Relaxed structures from a DFT study of B at the Σ5 (310)[001] symmetric tilt grain boundary in fcc Ir

They can include metastable forms and reference structures, such as a clean host or a free molecule. Learned potentials proposed many of the starting structures, and made any amorphous part.

A bicrystal and its third vector (BIr176), relaxed in r2SCAN:
177
Lattice="7.69 6.0794 0.0034 -7.69 6.0794 0.0034 0 0.0155 27.5993" pbc="T T T"
Ir -0.962 2.528 0.587
Ir 2.882 2.528 0.59
Ir -0.964 8.608 0.591
Ir 2.882 8.61 0.591
Ir -6.731 6.673 1.092
Ir -2.885 6.673 1.089
Ir 0.96 6.674 1.087
Ir 4.804 6.674 1.087
Ir -4.808 4.869 1.809
Ir -0.963 4.867 1.808
Ir 2.882 4.867 1.811
Ir -0.964 10.947 1.812
Ir -2.885 3.019 2.312
Ir 0.96 3.019 2.315
Ir -2.886 9.098 2.315
Ir 0.959 9.098 2.315
Ir -0.962 1.224 2.91
Ir -4.808 7.304 2.919
Ir -0.965 7.304 2.914
Ir 2.882 7.304 2.912
Ir -6.73 5.45 3.536
Ir -2.886 5.45 3.536
Ir 0.959 5.449 3.54
Ir 4.805 5.449 3.536
Ir -0.962 3.639 4.185
Ir 2.882 3.64 4.189
Ir -0.964 9.718 4.189
Ir 2.882 9.717 4.189
Ir 0.959 1.826 4.755
Ir -2.886 7.906 4.755
Ir 0.959 7.906 4.751
Ir 4.805 7.906 4.751
Ir -4.808 6.076 5.357
Ir -0.963 6.076 5.355
Ir 2.882 6.075 5.36
Ir 6.727 6.076 5.355
Ir -2.885 4.264 5.97
Ir 0.959 4.263 5.976
Ir 4.805 4.263 5.973
Ir 0.958 10.343 5.974
Ir -0.963 2.418 6.605
Ir 2.882 2.416 6.606
Ir -0.963 8.498 6.608
Ir 2.882 8.502 6.602
Ir -6.732 6.703 7.178
Ir -2.884 6.703 7.175
Ir 0.959 6.704 7.174
Ir 4.805 6.704 7.174
Ir -4.808 4.861 7.798
Ir -0.962 4.86 7.8
Ir 2.882 4.861 7.803
Ir -0.964 10.94 7.804
Ir -2.889 3.046 8.41
Ir 0.958 3.05 8.425
Ir -2.884 9.129 8.425
Ir 0.963 9.126 8.414
Ir -0.961 1.219 9.026
Ir -4.808 7.299 9.034
Ir -0.965 7.299 9.029
Ir 2.882 7.302 9.009
Ir -6.73 5.485 9.591
Ir -2.886 5.484 9.591
Ir 0.957 5.487 9.593
Ir 4.807 5.487 9.589
Ir -0.98 3.67 10.227
Ir 2.882 3.67 10.21
Ir -0.946 9.749 10.23
Ir 2.882 9.738 10.236
Ir 0.961 1.812 10.867
Ir -2.887 7.891 10.867
Ir 0.966 7.897 10.867
Ir 4.798 7.897 10.867
Ir -4.808 6.065 11.445
Ir -0.969 6.103 11.472
Ir 2.882 6.115 11.484
Ir 6.733 6.103 11.472
Ir -2.886 4.255 11.973
Ir 0.936 4.266 11.982
Ir 4.828 4.266 11.979
Ir 0.96 10.335 11.976
Ir 2.882 2.432 12.729
Ir -0.953 2.457 12.688
Ir -0.973 8.537 12.691
Ir 2.882 8.558 12.708
B 2.882 4.538 13.053
Ir -6.718 6.593 13.206
Ir -2.898 6.594 13.203
Ir 0.928 6.64 13.215
Ir 4.836 6.64 13.215
Ir -2.885 3.569 14.387
Ir 0.943 3.561 14.416
Ir -2.869 9.64 14.416
Ir 0.959 9.648 14.391
Ir -4.808 5.499 14.898
Ir -0.965 5.507 14.905
Ir 2.882 5.502 14.884
Ir 6.729 5.507 14.905
Ir 0.957 1.223 15.618
Ir -2.883 7.303 15.618
Ir 0.965 7.314 15.633
Ir 4.799 7.314 15.633
Ir -0.963 3.082 16.129
Ir -0.962 9.161 16.132
Ir 2.882 9.159 16.129
Ir 2.882 3.061 16.159
Ir -2.886 4.873 16.725
Ir 0.965 4.882 16.744
Ir 4.799 4.882 16.741
Ir 0.961 10.953 16.728
Ir -4.808 6.726 17.356
Ir -0.962 6.729 17.355
Ir 6.726 6.729 17.355
Ir 2.882 6.756 17.39
Ir -2.886 2.464 18.003
Ir 0.959 2.461 18.001
Ir -2.885 8.54 18.001
Ir 0.96 8.543 18.007
Ir -4.808 4.275 18.57
Ir -0.961 4.277 18.57
Ir 2.882 4.279 18.574
Ir -0.965 10.356 18.574
Ir -6.731 6.106 19.178
Ir -2.884 6.106 19.175
Ir 0.96 6.11 19.181
Ir 4.804 6.11 19.181
Ir -0.963 1.841 19.791
Ir -4.808 7.919 19.796
Ir -0.963 7.921 19.794
Ir 2.882 7.93 19.819
Ir -2.883 3.687 20.422
Ir 0.959 3.684 20.423
Ir -2.885 9.763 20.423
Ir 0.957 9.766 20.425
Ir -4.808 5.48 20.988
Ir -0.963 5.48 20.99
Ir 2.882 5.48 20.994
Ir 6.727 5.48 20.99
Ir 0.96 1.243 21.621
Ir -2.885 7.322 21.621
Ir 0.958 7.323 21.627
Ir 4.806 7.323 21.627
Ir -0.963 3.056 22.237
Ir 2.882 3.055 22.237
Ir -0.963 9.135 22.24
Ir 2.882 9.134 22.236
Ir -2.886 4.888 22.841
Ir 0.959 4.887 22.843
Ir 4.805 4.887 22.839
Ir 0.96 10.968 22.844
Ir -4.808 6.7 23.414
Ir -0.963 6.7 23.412
Ir 2.882 6.699 23.414
Ir 6.727 6.7 23.412
Ir -2.886 2.432 24.058
Ir 0.96 2.431 24.059
Ir -2.886 8.511 24.059
Ir 0.96 8.511 24.062
Ir -4.808 4.284 24.677
Ir -0.963 4.285 24.679
Ir 2.882 4.284 24.682
Ir -0.963 10.365 24.682
Ir -6.73 6.08 25.28
Ir -2.886 6.08 25.28
Ir 0.959 6.08 25.285
Ir 4.805 6.08 25.281
Ir -0.963 1.85 25.786
Ir -4.808 7.929 25.792
Ir -0.963 7.93 25.789
Ir 2.882 7.928 25.79
Ir -2.886 3.656 26.504
Ir 0.96 3.655 26.507
Ir -2.886 9.734 26.507
Ir 0.96 9.736 26.508
Ir -4.808 5.59 27.005
Ir -0.964 5.59 27.004
Ir 2.882 5.587 27.007
Ir 6.728 5.59 27.004

A bicrystal and its third vector (BIr44), relaxed in r2SCAN:
45
Lattice="3.845 0 0 0 6.0794 0.0066 0 0.03 27.7191" pbc="T T T"
Ir 2.883 2.551 0.589
Ir 0.96 0.614 1.082
Ir 2.883 4.888 1.814
Ir 0.96 3.04 2.317
Ir 2.882 1.247 2.907
Ir 0.96 5.471 3.539
Ir 2.882 3.66 4.192
Ir 0.96 1.846 4.747
Ir 2.882 0.022 5.35
Ir 0.96 4.287 5.973
Ir 2.882 2.442 6.603
Ir 0.96 0.641 7.179
Ir 2.882 4.882 7.805
Ir 0.96 3.066 8.417
Ir 2.882 1.249 9.018
Ir 0.96 5.507 9.61
Ir 2.882 3.663 10.192
Ir 0.96 1.822 10.876
Ir 2.882 0.012 11.474
Ir 0.96 4.296 12.027
Ir 2.882 2.485 12.738
B 2.881 4.584 13.116
Ir 0.96 0.626 13.268
Ir 0.961 3.548 14.505
Ir 2.883 5.508 14.97
Ir 0.961 1.227 15.738
Ir 2.883 3.069 16.265
Ir 0.961 4.89 16.85
Ir 2.883 0.679 17.497
Ir 0.961 2.473 18.113
Ir 2.884 4.296 18.687
Ir 0.961 0.042 19.292
Ir 2.884 1.865 19.932
Ir 0.961 3.704 20.537
Ir 2.884 5.501 21.113
Ir 0.961 1.261 21.745
Ir 2.883 3.075 22.355
Ir 0.961 4.906 22.96
Ir 2.883 0.64 23.532
Ir 0.961 2.452 24.181
Ir 2.883 4.305 24.797
Ir 0.961 6.099 25.404
Ir 2.883 1.868 25.91
Ir 0.961 3.676 26.621
Ir 2.883 5.61 27.126
